Relaxed structures: I4/mcm Pt3Ge(101) on R-3 NaBiO3(0001)

1 cell of Pt3Ge(101) on 1 of NaBiO3(0001), with [11-1] along [1-210]; the film is strained by +1.1% and −0.4% in the plane and +0.3% along its normal. The learned potential PET-MAD placed the film on the substrate, for up to three pairs of terminations. DFT then relaxed up to 6 Å on each side of the interface, with the rest of the substrate held and the rest of the film rigid, and the same atoms of each slab alone.

The interface (8 Bi, 6 Ge, 8 Na, 24 O and 18 Pt atoms), relaxed in r2SCAN+rVV10:
64
Lattice="5.579 0 0 -2.7895 4.8316 0 0 0 46.08" pbc="T T F"
Na 2.788 4.829 6.69
O 3.466 0.036 7.418
O 1.089 1.809 7.418
O 3.814 2.981 7.418
Bi 0.001 3.22 8.513
Bi 2.79 1.61 8.683
O -1.004 1.847 9.788
O 1.691 3.036 9.789
O -0.684 4.776 9.79
Na 2.788 4.83 10.807
Na 0 3.221 11.678
O 3.917 0.163 12.671
O 0.973 1.358 12.671
O 3.479 3.31 12.671
Bi 2.789 1.61 13.681
Bi 0 0 14.032
O 1.817 0.253 15.042
O 4.452 1.447 15.042
O 2.1 3.132 15.042
Na 0 3.221 16.035
Na 2.789 1.61 16.889
O 0.69 1.7 17.881
O -1.662 3.384 17.881
O 0.973 4.579 17.881
Bi 0 0 18.892
Bi 0 3.221 19.242
O -0.69 1.521 20.253
O 1.817 3.474 20.253
O -1.128 4.668 20.253
Na 2.789 1.612 21.338
Na 2.787 4.831 21.971
O 3.837 0.293 23.321
O 3.381 3.168 23.331
O 1.099 1.372 23.35
Bi -0.04 3.213 23.966
Bi 2.788 1.586 24.506
Na 2.774 4.829 25.029
O -1.068 1.995 25.659
O 1.65 2.928 25.746
O 2.182 0.009 25.755
Ge 1.366 2.53 27.499
Pt -1.035 2.233 27.715
Pt 2.499 0.208 27.801
Pt 2.559 4.582 28.266
Pt 2.464 2.187 29.822
Pt -0.306 1.844 30.215
Ge -1.686 4.231 30.237
Pt 0.722 4.424 30.267
Pt 1.555 0.999 32.193
Ge 4.014 1.051 32.32
Pt 2.526 3.627 32.322
Pt -0.266 3.198 32.639
Pt -0.206 0.764 34.396
Pt 2.58 0.268 34.726
Ge 1.059 2.884 34.741
Pt 3.497 2.926 34.861
Pt 1.71 4.367 36.708
Pt -0.142 2.167 36.818
Ge -1.43 4.295 36.99
Pt 2.639 1.559 37.198
Pt 0.034 4.067 39.015
Pt 2.824 3.564 39.11
Pt 0.781 1.406 39.274
Ge 3.955 1.392 39.427

The slab of R-3 NaBiO3(0001) alone (8 Bi, 8 Na and 24 O atoms), relaxed in r2SCAN+rVV10:
40
Lattice="5.579 0 0 -2.7895 4.8316 0 0 0 33.6" pbc="T T F"
Na 2.788 4.829 7.031
O 3.466 0.036 7.759
O 1.089 1.809 7.76
O 3.814 2.981 7.759
Bi 0.001 3.22 8.854
Bi 2.79 1.61 9.025
O -1.004 1.847 10.13
O 1.691 3.036 10.13
O -0.684 4.776 10.131
Na 2.788 4.83 11.148
Na 0 3.221 12.02
O 3.917 0.163 13.012
O 0.973 1.358 13.012
O 3.479 3.31 13.012
Bi 2.789 1.61 14.023
Bi 0 0 14.373
O 1.817 0.253 15.384
O 4.452 1.447 15.384
O 2.1 3.132 15.384
Na 0 3.221 16.376
Na 2.789 1.61 17.23
O 0.69 1.7 18.222
O -1.662 3.384 18.222
O 0.973 4.579 18.222
Bi 0 0 19.233
Bi 0 3.221 19.584
O -0.69 1.521 20.594
O 1.817 3.474 20.594
O -1.128 4.668 20.594
Na 2.789 1.61 21.575
Na -0.001 0.001 22.46
O 3.475 0.051 23.475
O 1.097 1.797 23.474
O 3.798 2.985 23.474
Bi 0 3.222 24.578
Bi 2.79 1.612 24.752
O -1.023 1.85 25.842
O 1.7 3.021 25.843
O -0.675 4.794 25.842
Na 0.001 0.001 26.57

The strained slab of I4/mcm Pt3Ge(101) alone (6 Ge and 18 Pt atoms), relaxed in r2SCAN+rVV10:
24
Lattice="5.579 0 0 -2.7895 4.8316 0 0 0 25.6" pbc="T T F"
Ge 1.151 2.555 6.949
Pt -1.26 2.562 7.054
Pt 2.329 0.404 7.2
Pt 2.319 4.698 7.293
Pt 2.528 2.365 9.179
Ge -1.757 4.471 9.286
Pt -0.282 1.805 9.497
Pt 0.706 4.44 9.62
Pt 1.566 0.984 11.455
Ge 4.017 1.082 11.61
Pt 2.535 3.634 11.653
Pt -0.254 3.196 11.911
Pt -0.194 0.762 13.668
Pt 2.592 0.266 13.998
Ge 1.071 2.882 14.012
Pt 3.509 2.924 14.133
Pt 1.722 4.365 15.979
Pt -0.13 2.165 16.089
Ge -1.418 4.293 16.261
Pt 2.651 1.557 16.47
Pt 0.046 4.065 18.287
Pt 2.836 3.563 18.382
Pt 0.793 1.404 18.546
Ge 3.967 1.39 18.699
